Relaxed structures from a DFT study of the bcc Mo(110) / 3.1 O atoms per nm² / hcp Ru(0001) junction

They can include metastable forms and reference structures, such as a clean host or a free molecule. Learned potentials proposed many of the starting structures, and made any amorphous part.

The stack (Mo69O3Ru75), relaxed in r2SCAN under constraints:
147
Lattice="8.1495 0 0 1.4341 11.8579 0 0 0 33" pbc="T T F"
Mo 1.506 0.423 6.5
Mo 4.519 1.27 6.5
Mo 7.532 2.117 6.5
Mo 2.396 2.964 6.5
Mo 5.409 3.811 6.5
Mo 8.422 4.658 6.5
Mo 3.285 5.505 6.5
Mo 6.298 6.352 6.5
Mo 1.162 7.199 6.5
Mo 4.175 8.046 6.5
Mo 7.188 8.893 6.5
Mo 2.051 9.74 6.5
Mo 5.064 10.587 6.5
Mo 8.077 11.434 6.5
Mo 0 0 8.745
Mo 3.013 0.847 8.745
Mo 6.026 1.694 8.745
Mo 0.889 2.541 8.745
Mo 3.902 3.388 8.745
Mo 6.915 4.235 8.745
Mo 1.779 5.082 8.745
Mo 4.792 5.929 8.745
Mo 7.805 6.776 8.745
Mo 2.668 7.623 8.745
Mo 5.681 8.47 8.745
Mo 8.694 9.317 8.745
Mo 3.558 10.164 8.745
Mo 6.571 11.011 8.745
Mo 1.503 0.429 10.987
Mo 4.516 1.263 10.993
Mo 7.53 2.115 11.004
Mo 2.396 2.959 10.984
Mo 5.417 3.804 10.982
Mo 8.425 4.651 10.994
Mo 3.285 5.502 10.975
Mo 6.3 6.35 10.984
Mo 1.15 7.194 10.975
Mo 4.182 8.05 10.971
Mo 7.189 8.901 10.997
Mo 2.044 9.751 10.986
Mo 5.061 10.591 10.991
Mo 8.073 11.44 11.008
Mo 2.632 7.663 13.142
Mo 0.902 2.517 13.247
Mo 3.937 3.341 13.181
Mo 1.837 5.072 13.222
Mo 4.778 5.907 13.203
Mo 5.684 8.485 13.219
Mo 3.529 10.194 13.219
Mo 3.006 0.839 13.254
Mo 6.032 1.708 13.264
Mo 6.946 4.226 13.251
Mo 7.785 6.781 13.251
Mo 8.667 9.316 13.251
Mo 6.55 11.016 13.254
Mo 9.57 11.845 13.256
O 2.033 5.116 15.243
O 4.623 5.879 15.209
Mo 4.073 8.007 15.253
Mo 1.241 7.08 15.432
Mo 1.512 0.444 15.522
Mo 4.525 1.268 15.498
Mo 7.53 2.062 15.53
Mo 2.535 3.032 15.48
Mo 5.322 3.941 15.535
Mo 8.273 4.535 15.515
Mo 1.944 9.724 15.517
Mo 4.938 10.527 15.5
Mo 8.071 11.466 15.522
Mo 6.493 6.486 15.617
Mo 7.175 8.993 15.553
O 3.01 7.002 16.723
Ru 3.022 0.817 17.692
Ru 0.24 0.723 17.771
Ru 5.741 0.838 17.794
Ru 4.376 3.144 17.755
Ru 1.576 3.171 17.817
Ru 7.044 3.197 17.804
Ru 8.533 10.222 17.799
Ru 3.155 10.305 17.752
Ru 5.872 10.263 17.81
Ru 3.035 5.354 17.886
Ru 5.808 5.467 17.931
Ru 8.445 5.546 17.883
Ru 7.179 7.828 17.871
Ru 4.527 7.91 17.883
Ru 1.668 7.954 17.888
Ru 0.294 2.318 19.933
Ru 3.006 2.328 19.929
Ru 5.738 2.349 19.943
Ru 1.691 4.699 19.94
Ru 3.089 7.074 19.944
Ru 4.471 9.473 19.911
Ru 3.102 11.841 19.907
Ru 5.808 11.844 19.899
Ru 8.528 11.816 19.947
Ru 4.382 4.686 19.958
Ru 7.131 4.715 19.99
Ru 5.795 7.099 19.981
Ru 8.526 7.115 19.979
Ru 1.754 9.489 19.953
Ru 7.178 9.454 19.98
Ru 3.022 0.761 22.044
Ru 4.388 3.126 22.048
Ru 0.309 0.76 22.059
Ru 5.739 0.767 22.056
Ru 1.673 3.13 22.059
Ru 7.114 3.132 22.062
Ru 3.058 5.506 22.077
Ru 5.77 5.504 22.077
Ru 8.497 5.512 22.079
Ru 1.736 7.891 22.067
Ru 4.434 7.889 22.074
Ru 7.154 7.884 22.074
Ru 3.107 10.266 22.061
Ru 5.809 10.261 22.06
Ru 8.528 10.255 22.064
Ru 0.326 2.346 24.183
Ru 3.043 2.346 24.183
Ru 5.759 2.346 24.183
Ru 1.7 4.717 24.183
Ru 4.416 4.717 24.183
Ru 7.133 4.717 24.183
Ru 3.073 7.089 24.183
Ru 5.79 7.089 24.183
Ru 8.506 7.089 24.183
Ru 1.73 9.461 24.183
Ru 4.446 9.461 24.183
Ru 7.163 9.461 24.183
Ru 3.103 11.832 24.183
Ru 5.82 11.832 24.183
Ru 8.536 11.832 24.183
Ru 0.314 0.768 26.305
Ru 3.03 0.768 26.305
Ru 5.747 0.768 26.305
Ru 1.687 3.139 26.305
Ru 4.404 3.139 26.305
Ru 7.12 3.139 26.305
Ru 3.061 5.511 26.305
Ru 5.777 5.511 26.305
Ru 8.494 5.511 26.305
Ru 1.717 7.882 26.305
Ru 4.434 7.882 26.305
Ru 7.15 7.882 26.305
Ru 3.091 10.254 26.305
Ru 5.807 10.254 26.305
Ru 8.524 10.254 26.305

The stack (Mo69O3Ru75), relaxed in r2SCAN under constraints:
147
Lattice="8.1495 0 0 1.4341 11.8579 0 0 0 33" pbc="T T F"
Mo 1.506 0.423 6.5
Mo 4.519 1.27 6.5
Mo 7.532 2.117 6.5
Mo 2.396 2.964 6.5
Mo 5.409 3.811 6.5
Mo 8.422 4.658 6.5
Mo 3.285 5.505 6.5
Mo 6.298 6.352 6.5
Mo 1.162 7.199 6.5
Mo 4.175 8.046 6.5
Mo 7.188 8.893 6.5
Mo 2.051 9.74 6.5
Mo 5.064 10.587 6.5
Mo 8.077 11.434 6.5
Mo 0 0 8.745
Mo 3.013 0.847 8.745
Mo 6.026 1.694 8.745
Mo 0.889 2.541 8.745
Mo 3.902 3.388 8.745
Mo 6.915 4.235 8.745
Mo 1.779 5.082 8.745
Mo 4.792 5.929 8.745
Mo 7.805 6.776 8.745
Mo 2.668 7.623 8.745
Mo 5.681 8.47 8.745
Mo 8.694 9.317 8.745
Mo 3.558 10.164 8.745
Mo 6.571 11.011 8.745
Mo 1.508 0.427 11.004
Mo 4.523 1.277 10.996
Mo 7.536 2.11 10.99
Mo 2.401 2.959 11.011
Mo 5.413 3.807 10.992
Mo 8.431 4.645 10.987
Mo 3.288 5.497 11
Mo 6.295 6.349 10.972
Mo 1.174 7.203 10.976
Mo 4.172 8.049 10.987
Mo 7.186 8.897 10.977
Mo 2.048 9.749 10.995
Mo 5.056 10.594 10.983
Mo 8.079 11.439 10.986
Mo 7.834 6.732 13.142
Mo 8.14 0.021 13.247
Mo 6.946 4.205 13.22
Mo 4.78 5.91 13.217
Mo 2.685 7.625 13.249
Mo 5.69 8.492 13.209
Mo 8.634 9.324 13.216
Mo 6.534 11.055 13.186
Mo 3.012 0.831 13.267
Mo 6.039 1.7 13.256
Mo 0.911 2.546 13.258
Mo 3.926 3.377 13.263
Mo 1.806 5.085 13.25
Mo 3.527 10.175 13.253
O 5.834 8.506 15.208
O 8.426 9.299 15.231
Mo 6.393 6.388 15.276
Mo 1.05 7.341 15.44
Mo 1.576 0.51 15.537
Mo 4.528 1.251 15.526
Mo 7.535 2.077 15.51
Mo 2.466 2.966 15.53
Mo 5.541 3.86 15.51
Mo 8.53 4.649 15.493
Mo 2.182 9.897 15.541
Mo 7.938 11.359 15.471
Mo 3.29 5.454 15.563
Mo 3.956 7.929 15.624
Mo 5.139 10.447 15.581
O 7.505 7.367 16.659
Ru 6.008 1.733 17.704
Ru 7.339 4.102 17.738
Ru 3.241 1.659 17.788
Ru 0.587 1.776 17.781
Ru 1.896 4.115 17.841
Ru 4.539 4.087 17.808
Ru 8.867 6.318 17.824
Ru 2.023 8.766 17.836
Ru 3.382 11.143 17.793
Ru 6.13 11.236 17.769
Ru 8.85 11.191 17.825
Ru 5.894 6.415 17.888
Ru 3.322 6.481 17.931
Ru 4.707 8.851 17.936
Ru 7.388 8.974 17.901
Ru 1.927 0.899 19.942
Ru 4.651 0.938 19.941
Ru 7.361 0.932 19.901
Ru 0.553 3.299 19.928
Ru 3.278 3.259 19.949
Ru 5.991 3.281 19.912
Ru 7.375 5.656 19.931
Ru 6.079 8.044 19.948
Ru 8.756 8.036 19.944
Ru 2.014 10.393 19.948
Ru 4.666 5.635 19.956
Ru 1.949 5.666 19.99
Ru 3.333 8.057 20.001
Ru 4.735 10.443 19.967
Ru 7.449 10.446 19.96
Ru 6.012 1.719 22.048
Ru 7.366 4.083 22.041
Ru 0.57 1.719 22.053
Ru 3.288 1.708 22.066
Ru 1.938 4.077 22.063
Ru 4.657 4.07 22.067
Ru 3.325 6.461 22.079
Ru 6.037 6.456 22.076
Ru 8.746 6.455 22.062
Ru 1.972 8.83 22.072
Ru 4.711 8.838 22.067
Ru 7.42 8.842 22.078
Ru 3.353 11.204 22.068
Ru 6.081 11.217 22.066
Ru 8.802 11.213 22.072
Ru 1.932 0.925 24.184
Ru 4.649 0.925 24.184
Ru 7.365 0.925 24.184
Ru 0.589 3.297 24.184
Ru 3.305 3.297 24.184
Ru 6.022 3.297 24.184
Ru 1.962 5.668 24.184
Ru 4.679 5.668 24.184
Ru 7.395 5.668 24.184
Ru 3.336 8.04 24.184
Ru 6.052 8.04 24.184
Ru 8.769 8.04 24.184
Ru 1.993 10.411 24.184
Ru 4.709 10.411 24.184
Ru 7.426 10.411 24.184
Ru 0.576 1.719 26.305
Ru 3.293 1.719 26.305
Ru 6.009 1.719 26.305
Ru 1.95 4.09 26.305
Ru 4.666 4.09 26.305
Ru 7.383 4.09 26.305
Ru 3.323 6.462 26.305
Ru 6.04 6.462 26.305
Ru 8.756 6.462 26.305
Ru 1.98 8.833 26.305
Ru 4.697 8.833 26.305
Ru 7.413 8.833 26.305
Ru 3.354 11.205 26.305
Ru 6.07 11.205 26.305
Ru 8.787 11.205 26.305

The stack (Mo69O3Ru75), relaxed in r2SCAN under constraints:
147
Lattice="8.1495 0 0 1.4341 11.8579 0 0 0 33" pbc="T T F"
Mo 1.506 0.423 6.5
Mo 4.519 1.27 6.5
Mo 7.532 2.117 6.5
Mo 2.396 2.964 6.5
Mo 5.409 3.811 6.5
Mo 8.422 4.658 6.5
Mo 3.285 5.505 6.5
Mo 6.298 6.352 6.5
Mo 1.162 7.199 6.5
Mo 4.175 8.046 6.5
Mo 7.188 8.893 6.5
Mo 2.051 9.74 6.5
Mo 5.064 10.587 6.5
Mo 8.077 11.434 6.5
Mo 0 0 8.745
Mo 3.013 0.847 8.745
Mo 6.026 1.694 8.745
Mo 0.889 2.541 8.745
Mo 3.902 3.388 8.745
Mo 6.915 4.235 8.745
Mo 1.779 5.082 8.745
Mo 4.792 5.929 8.745
Mo 7.805 6.776 8.745
Mo 2.668 7.623 8.745
Mo 5.681 8.47 8.745
Mo 8.694 9.317 8.745
Mo 3.558 10.164 8.745
Mo 6.571 11.011 8.745
Mo 1.516 0.419 10.996
Mo 4.512 1.269 10.984
Mo 7.537 2.123 10.975
Mo 2.387 2.966 10.989
Mo 5.405 3.816 10.986
Mo 8.419 4.669 10.992
Mo 3.282 5.504 10.985
Mo 6.303 6.349 10.984
Mo 1.163 7.208 11.003
Mo 4.179 8.048 10.988
Mo 7.189 8.893 10.991
Mo 2.054 9.731 11.002
Mo 5.065 10.579 10.991
Mo 8.082 11.421 10.971
Mo 6.047 1.639 13.115
Mo 3.002 0.835 13.24
Mo 0.884 2.547 13.24
Mo 3.913 3.406 13.236
Mo 6.878 4.243 13.239
Mo 1.769 5.1 13.248
Mo 4.768 5.965 13.185
Mo 7.802 6.802 13.24
Mo 5.695 8.453 13.246
Mo 3.569 10.148 13.241
Mo 6.554 10.975 13.226
Mo 1.461 11.84 13.205
Mo 2.675 7.606 13.255
Mo 8.701 9.334 13.259
O 6.019 1.607 15.109
O 4.136 3.406 15.244
O 6.651 4.2 15.284
Mo 1.407 0.361 15.495
Mo 2.167 2.93 15.541
Mo 8.58 4.919 15.504
Mo 6.178 6.267 15.484
Mo 1.25 7.326 15.527
Mo 4.202 8.022 15.509
Mo 7.212 8.867 15.524
Mo 2.102 9.743 15.51
Mo 5.149 10.523 15.496
Mo 8.131 11.554 15.48
Mo 3.4 5.355 15.596
Mo 4.211 1.281 15.741
Mo 7.612 2.45 15.875
Ru 4.431 6.259 17.745
Ru 5.733 8.609 17.708
Ru 1.702 6.15 17.788
Ru 7.191 6.265 17.802
Ru 2.995 8.593 17.789
Ru 8.488 8.675 17.786
Ru 1.649 11.025 17.783
Ru 7.092 10.992 17.759
Ru 4.306 11.051 17.798
Ru 1.664 1.507 17.857
Ru 8.516 3.838 17.891
Ru 3.056 3.864 17.925
Ru 5.724 3.856 17.881
Ru 7.073 1.397 17.962
Ru 4.367 1.529 18.013
Ru 5.779 5.452 19.906
Ru 1.687 7.789 19.933
Ru 4.405 7.821 19.937
Ru 7.114 7.824 19.904
Ru 3.041 10.167 19.932
Ru 5.74 10.169 19.914
Ru 8.467 10.191 19.933
Ru 0.29 0.697 20
Ru 2.981 0.673 20.008
Ru 5.7 0.654 20.038
Ru 1.675 3.074 20.002
Ru 4.41 3.112 20.011
Ru 7.082 3.078 19.972
Ru 8.482 5.447 19.965
Ru 3.059 5.466 19.965
Ru 1.641 1.488 22.096
Ru 4.36 1.492 22.101
Ru 7.082 1.493 22.088
Ru 3.027 3.874 22.095
Ru 5.75 3.882 22.104
Ru 8.454 3.865 22.087
Ru 1.681 6.237 22.076
Ru 4.41 6.242 22.058
Ru 7.114 6.239 22.073
Ru 3.047 8.599 22.067
Ru 5.764 8.602 22.055
Ru 8.483 8.605 22.056
Ru 7.124 10.942 22.077
Ru 1.7 10.963 22.062
Ru 4.415 10.954 22.081
Ru 0.287 0.697 24.197
Ru 3.004 0.697 24.197
Ru 5.721 0.697 24.197
Ru 1.661 3.068 24.197
Ru 4.377 3.068 24.197
Ru 7.094 3.068 24.197
Ru 3.034 5.44 24.197
Ru 5.751 5.44 24.197
Ru 8.467 5.44 24.197
Ru 1.691 7.811 24.197
Ru 4.408 7.811 24.197
Ru 7.124 7.811 24.197
Ru 3.065 10.183 24.197
Ru 5.781 10.183 24.197
Ru 8.498 10.183 24.197
Ru 1.648 1.49 26.318
Ru 4.365 1.49 26.318
Ru 7.081 1.49 26.318
Ru 3.022 3.862 26.318
Ru 5.738 3.862 26.318
Ru 8.455 3.862 26.318
Ru 1.679 6.233 26.318
Ru 4.395 6.233 26.318
Ru 7.112 6.233 26.318
Ru 3.052 8.605 26.318
Ru 5.769 8.605 26.318
Ru 8.485 8.605 26.318
Ru 1.709 10.976 26.318
Ru 4.426 10.976 26.318
Ru 7.142 10.976 26.318

The stack (Mo69O3Ru75), relaxed in r2SCAN under constraints:
147
Lattice="8.1495 0 0 1.4341 11.8579 0 0 0 33" pbc="T T F"
Mo 1.506 0.423 6.5
Mo 4.519 1.27 6.5
Mo 7.532 2.117 6.5
Mo 2.396 2.964 6.5
Mo 5.409 3.811 6.5
Mo 8.422 4.658 6.5
Mo 3.285 5.505 6.5
Mo 6.298 6.352 6.5
Mo 1.162 7.199 6.5
Mo 4.175 8.046 6.5
Mo 7.188 8.893 6.5
Mo 2.051 9.74 6.5
Mo 5.064 10.587 6.5
Mo 8.077 11.434 6.5
Mo 0 0 8.745
Mo 3.013 0.847 8.745
Mo 6.026 1.694 8.745
Mo 0.889 2.541 8.745
Mo 3.902 3.388 8.745
Mo 6.915 4.235 8.745
Mo 1.779 5.082 8.745
Mo 4.792 5.929 8.745
Mo 7.805 6.776 8.745
Mo 2.668 7.623 8.745
Mo 5.681 8.47 8.745
Mo 8.694 9.317 8.745
Mo 3.558 10.164 8.745
Mo 6.571 11.011 8.745
Mo 7.506 2.14 10.949
Mo 1.503 0.426 11.01
Mo 4.498 1.277 11.016
Mo 2.388 2.951 10.995
Mo 5.396 3.809 10.994
Mo 8.416 4.687 10.957
Mo 3.285 5.5 10.992
Mo 6.309 6.347 10.996
Mo 1.18 7.208 11.001
Mo 4.194 8.009 10.961
Mo 7.208 8.883 11.004
Mo 2.069 9.741 11.008
Mo 5.078 10.583 10.99
Mo 8.078 11.433 11.001
Mo 0.801 2.662 13.12
Mo 3.695 10.019 13.134
Mo 8.074 0.133 13.187
Mo 6.891 4.224 13.231
Mo 1.789 5.081 13.241
Mo 4.81 5.912 13.235
Mo 7.854 6.744 13.241
Mo 5.764 8.446 13.25
Mo 6.567 11.027 13.225
Mo 5.966 1.694 13.251
Mo 3.851 3.37 13.253
Mo 2.727 7.593 13.266
Mo 8.762 9.301 13.29
Mo 2.975 0.795 13.362
O 1.017 1.351 14.665
O 9.42 10.681 14.679
O 3.64 11.144 14.8
Mo 2.197 2.832 15.518
Mo 5.434 3.844 15.516
Mo 8.41 4.615 15.523
Mo 3.267 5.417 15.515
Mo 6.417 6.284 15.519
Mo 1.317 7.156 15.539
Mo 4.38 7.888 15.531
Mo 7.267 8.705 15.544
Mo 4.496 1.441 15.579
Mo 7.406 2.056 15.58
Mo 5.331 10.579 15.637
Mo 7.871 11.383 15.689
Mo 2.58 9.635 15.769
Ru 1.684 5.146 17.724
Ru 4.391 0.31 17.849
Ru 3.09 2.717 17.804
Ru 5.775 2.694 17.821
Ru 0.362 2.758 17.796
Ru 7.072 5.072 17.803
Ru 4.419 5.161 17.778
Ru 3.004 7.5 17.753
Ru 5.733 7.544 17.828
Ru 8.376 7.494 17.814
Ru 1.672 0.374 17.855
Ru 7.131 0.406 17.885
Ru 7.087 9.841 17.887
Ru 1.589 9.872 17.907
Ru 4.408 9.859 17.879
Ru 1.69 1.936 19.912
Ru 3.036 4.321 19.898
Ru 5.747 4.289 19.944
Ru 8.478 4.325 19.932
Ru 1.667 6.674 19.916
Ru 4.377 6.688 19.919
Ru 4.401 1.925 19.971
Ru 7.118 1.966 19.967
Ru 7.104 6.654 19.958
Ru 3.02 9.025 19.954
Ru 8.461 9.021 19.992
Ru 5.755 9.054 19.986
Ru 1.742 11.447 19.959
Ru 4.423 11.434 19.955
Ru 7.166 11.441 19.999
Ru 1.678 5.102 22.048
Ru 1.649 0.366 22.086
Ru 4.359 0.358 22.076
Ru 7.09 0.37 22.074
Ru 3.022 2.737 22.059
Ru 5.737 2.732 22.074
Ru 8.47 2.739 22.054
Ru 4.385 5.105 22.052
Ru 7.102 5.092 22.065
Ru 3.035 7.459 22.059
Ru 5.752 7.466 22.063
Ru 8.474 7.457 22.074
Ru 1.695 9.842 22.076
Ru 4.405 9.839 22.066
Ru 7.128 9.846 22.073
Ru 1.656 1.937 24.185
Ru 4.372 1.937 24.185
Ru 7.089 1.937 24.185
Ru 3.029 4.309 24.185
Ru 5.746 4.309 24.185
Ru 8.462 4.309 24.185
Ru 1.686 6.68 24.185
Ru 4.403 6.68 24.185
Ru 7.119 6.68 24.185
Ru 3.06 9.052 24.185
Ru 5.776 9.052 24.185
Ru 8.493 9.052 24.185
Ru 1.716 11.424 24.185
Ru 4.433 11.424 24.185
Ru 7.149 11.424 24.185
Ru 1.643 0.359 26.306
Ru 4.36 0.359 26.306
Ru 7.076 0.359 26.306
Ru 3.017 2.731 26.306
Ru 5.733 2.731 26.306
Ru 8.45 2.731 26.306
Ru 1.674 5.102 26.306
Ru 4.39 5.102 26.306
Ru 7.107 5.102 26.306
Ru 3.047 7.474 26.306
Ru 5.764 7.474 26.306
Ru 8.48 7.474 26.306
Ru 1.704 9.846 26.306
Ru 4.42 9.846 26.306
Ru 7.137 9.846 26.306

The stack (Mo69O3Ru75), relaxed in r2SCAN under constraints:
147
Lattice="8.1495 0 0 1.4341 11.8579 0 0 0 33" pbc="T T F"
Mo 1.506 0.423 6.5
Mo 4.519 1.27 6.5
Mo 7.532 2.117 6.5
Mo 2.396 2.964 6.5
Mo 5.409 3.811 6.5
Mo 8.422 4.658 6.5
Mo 3.285 5.505 6.5
Mo 6.298 6.352 6.5
Mo 1.162 7.199 6.5
Mo 4.175 8.046 6.5
Mo 7.188 8.893 6.5
Mo 2.051 9.74 6.5
Mo 5.064 10.587 6.5
Mo 8.077 11.434 6.5
Mo 0 0 8.745
Mo 3.013 0.847 8.745
Mo 6.026 1.694 8.745
Mo 0.889 2.541 8.745
Mo 3.902 3.388 8.745
Mo 6.915 4.235 8.745
Mo 1.779 5.082 8.745
Mo 4.792 5.929 8.745
Mo 7.805 6.776 8.745
Mo 2.668 7.623 8.745
Mo 5.681 8.47 8.745
Mo 8.694 9.317 8.745
Mo 3.558 10.164 8.745
Mo 6.571 11.011 8.745
Mo 1.512 0.423 11.003
Mo 4.522 1.281 10.998
Mo 7.543 2.083 10.967
Mo 2.4 2.961 11.004
Mo 5.404 3.803 10.982
Mo 8.432 4.658 10.966
Mo 3.29 5.512 11.004
Mo 6.289 6.363 10.984
Mo 1.15 7.209 11
Mo 4.158 8.062 10.978
Mo 7.179 8.907 10.991
Mo 2.045 9.747 11.001
Mo 5.063 10.594 10.995
Mo 8.076 11.438 11
Mo 6.973 4.126 13.089
Mo 1.744 5.084 13.241
Mo 4.773 5.979 13.197
Mo 7.767 6.809 13.208
Mo 5.642 8.525 13.233
Mo 8.675 9.327 13.246
Mo 3.548 10.167 13.243
Mo 6.574 11.055 13.242
Mo 0.013 0.009 13.258
Mo 3.037 0.85 13.271
Mo 6.04 1.704 13.254
Mo 0.904 2.538 13.254
Mo 3.905 3.415 13.278
Mo 2.654 7.614 13.253
O 6.609 5.53 14.481
Mo 5.415 4.114 15.415
Mo 4.144 8.006 15.446
Mo 7.051 8.953 15.411
Mo 1.567 0.403 15.515
Mo 4.693 1.368 15.539
Mo 7.589 2.172 15.528
Mo 2.355 2.884 15.523
Mo 1.146 7.324 15.528
Mo 2.101 9.776 15.518
Mo 5.064 10.594 15.53
Mo 8.095 11.433 15.496
Mo 8.217 4.783 15.599
Mo 2.878 5.4 15.567
O 4.73 6.068 16.016
O 7.377 7.13 16.24
Ru 6.586 10.792 17.716
Ru 0.995 1.338 17.821
Ru 3.662 1.264 17.78
Ru 6.509 1.271 17.771
Ru 5.153 3.539 17.811
Ru 7.893 3.576 17.843
Ru 1.199 5.945 17.839
Ru 6.594 5.92 17.816
Ru 2.513 8.342 17.766
Ru 7.963 8.373 17.818
Ru 5.226 8.495 17.798
Ru 3.777 10.733 17.771
Ru 9.25 10.783 17.794
Ru 2.465 3.665 17.89
Ru 3.905 6.047 17.902
Ru 2.398 0.443 19.927
Ru 5.115 0.457 19.912
Ru 7.843 0.458 19.926
Ru 3.8 2.819 19.934
Ru 5.218 5.174 19.92
Ru 7.893 5.212 19.931
Ru 1.145 7.57 19.934
Ru 3.863 7.61 19.923
Ru 6.56 7.567 19.913
Ru 2.487 9.924 19.935
Ru 5.209 9.966 19.904
Ru 7.923 9.953 19.9
Ru 1.095 2.845 19.964
Ru 6.503 2.823 19.96
Ru 2.478 5.22 19.981
Ru 1.067 1.249 22.045
Ru 3.78 1.241 22.045
Ru 6.492 1.239 22.037
Ru 7.88 3.628 22.047
Ru 5.206 8.376 22.041
Ru 7.911 8.37 22.045
Ru 3.847 10.732 22.046
Ru 6.564 10.742 22.033
Ru 9.282 10.739 22.044
Ru 2.458 3.626 22.071
Ru 5.165 3.619 22.061
Ru 1.108 5.995 22.057
Ru 3.841 6.004 22.059
Ru 6.542 5.998 22.054
Ru 2.484 8.369 22.051
Ru 2.431 0.459 24.166
Ru 5.147 0.459 24.166
Ru 7.864 0.459 24.166
Ru 1.088 2.831 24.166
Ru 3.804 2.831 24.166
Ru 6.521 2.831 24.166
Ru 2.461 5.202 24.166
Ru 5.178 5.202 24.166
Ru 7.894 5.202 24.166
Ru 1.118 7.574 24.166
Ru 3.835 7.574 24.166
Ru 6.551 7.574 24.166
Ru 2.491 9.945 24.166
Ru 5.208 9.945 24.166
Ru 7.924 9.945 24.166
Ru 1.075 1.253 26.288
Ru 3.792 1.253 26.288
Ru 6.508 1.253 26.288
Ru 2.449 3.624 26.288
Ru 5.165 3.624 26.288
Ru 7.882 3.624 26.288
Ru 1.106 5.996 26.288
Ru 3.822 5.996 26.288
Ru 6.539 5.996 26.288
Ru 2.479 8.367 26.288
Ru 5.195 8.367 26.288
Ru 7.912 8.367 26.288
Ru 3.852 10.739 26.288
Ru 6.569 10.739 26.288
Ru 9.285 10.739 26.288

The stack (Mo70O3Ru75), relaxed in r2SCAN under constraints:
148
Lattice="8.1495 0 0 1.4341 11.8579 0 0 0 33" pbc="T T F"
Mo 1.506 0.423 6.5
Mo 4.519 1.27 6.5
Mo 7.532 2.117 6.5
Mo 2.396 2.964 6.5
Mo 5.409 3.811 6.5
Mo 8.422 4.658 6.5
Mo 3.285 5.505 6.5
Mo 6.298 6.352 6.5
Mo 1.162 7.199 6.5
Mo 4.175 8.046 6.5
Mo 7.188 8.893 6.5
Mo 2.051 9.74 6.5
Mo 5.064 10.587 6.5
Mo 8.077 11.434 6.5
Mo 0 0 8.745
Mo 3.013 0.847 8.745
Mo 6.026 1.694 8.745
Mo 0.889 2.541 8.745
Mo 3.902 3.388 8.745
Mo 6.915 4.235 8.745
Mo 1.779 5.082 8.745
Mo 4.792 5.929 8.745
Mo 7.805 6.776 8.745
Mo 2.668 7.623 8.745
Mo 5.681 8.47 8.745
Mo 8.694 9.317 8.745
Mo 3.558 10.164 8.745
Mo 6.571 11.011 8.745
Mo 1.523 0.42 10.994
Mo 4.539 1.24 10.973
Mo 7.553 2.094 10.984
Mo 2.403 2.956 11.007
Mo 5.412 3.799 11.007
Mo 8.418 4.662 10.982
Mo 3.278 5.514 11.007
Mo 6.286 6.354 11.004
Mo 1.142 7.231 10.975
Mo 4.162 8.064 10.977
Mo 7.172 8.897 10.984
Mo 2.045 9.743 10.991
Mo 5.065 10.59 10.991
Mo 8.087 11.435 10.99
Mo 1.685 5.18 13.141
Mo 0.031 0 13.246
Mo 3.959 3.261 13.156
Mo 6.986 4.135 13.178
Mo 4.72 6.018 13.207
Mo 7.77 6.848 13.24
Mo 5.659 8.478 13.239
Mo 8.681 9.346 13.244
Mo 3.557 10.162 13.228
Mo 6.589 10.995 13.23
Mo 3.04 0.83 13.252
Mo 6.067 1.659 13.276
Mo 0.921 2.497 13.258
Mo 2.631 7.648 13.252
O 4.286 4.598 14.625
O 1.968 4.31 14.942
O 6.541 4.879 15.005
Mo 4.605 1.072 15.54
Mo 5.079 10.564 15.502
Mo 1.58 0.288 15.576
Mo 7.746 2.033 15.586
Mo 1.01 7.321 15.582
Mo 4.067 8.175 15.55
Mo 7.139 8.997 15.559
Mo 1.977 9.745 15.551
Mo 8.203 11.456 15.558
Mo 8.36 4.807 15.715
Mo 3.145 5.791 15.761
Mo 6.097 6.692 15.756
Mo 2.542 2.637 15.882
Mo 5.381 3.432 15.862
Ru 5.644 8.787 17.8
Ru 8.414 8.845 17.828
Ru 1.576 11.218 17.845
Ru 6.92 11.156 17.792
Ru 1.425 1.678 17.925
Ru 6.837 1.683 17.896
Ru 4.251 6.44 17.923
Ru 2.937 8.762 17.896
Ru 4.278 11.217 17.898
Ru 4.171 1.741 17.967
Ru 8.331 4.018 17.979
Ru 2.928 4.141 17.996
Ru 1.597 6.395 17.973
Ru 7.095 6.431 17.973
Ru 5.638 4.146 18.079
Ru 1.476 0.125 20.047
Ru 4.196 0.125 20.016
Ru 6.899 0.108 19.999
Ru 5.659 7.267 20.042
Ru 1.556 9.639 20.016
Ru 4.28 9.617 19.986
Ru 6.997 9.613 19.983
Ru 2.84 2.497 20.082
Ru 5.562 2.501 20.074
Ru 8.257 2.459 20.064
Ru 1.526 4.853 20.076
Ru 4.251 4.894 20.104
Ru 6.992 4.891 20.111
Ru 2.919 7.255 20.055
Ru 8.368 7.291 20.065
Ru 5.637 8.836 22.14
Ru 6.996 11.187 22.139
Ru 1.497 1.7 22.166
Ru 4.216 1.698 22.17
Ru 6.924 1.691 22.167
Ru 2.882 4.077 22.182
Ru 5.602 4.083 22.19
Ru 8.319 4.064 22.184
Ru 1.55 6.458 22.165
Ru 4.273 6.475 22.158
Ru 6.987 6.473 22.172
Ru 2.919 8.833 22.158
Ru 8.353 8.844 22.157
Ru 1.562 11.196 22.153
Ru 4.288 11.187 22.158
Ru 1.497 0.129 24.282
Ru 4.214 0.129 24.282
Ru 6.93 0.129 24.282
Ru 2.871 2.501 24.282
Ru 5.587 2.501 24.282
Ru 8.304 2.501 24.282
Ru 1.527 4.872 24.282
Ru 4.244 4.872 24.282
Ru 6.96 4.872 24.282
Ru 2.901 7.244 24.282
Ru 5.617 7.244 24.282
Ru 8.334 7.244 24.282
Ru 1.558 9.616 24.282
Ru 4.274 9.616 24.282
Ru 6.991 9.616 24.282
Ru 1.51 1.707 26.403
Ru 4.226 1.707 26.403
Ru 6.943 1.707 26.403
Ru 2.883 4.079 26.403
Ru 5.599 4.079 26.403
Ru 8.316 4.079 26.403
Ru 1.54 6.451 26.403
Ru 4.256 6.451 26.403
Ru 6.973 6.451 26.403
Ru 2.913 8.822 26.403
Ru 5.63 8.822 26.403
Ru 8.346 8.822 26.403
Ru 1.57 11.194 26.403
Ru 4.287 11.194 26.403
Ru 7.003 11.194 26.403
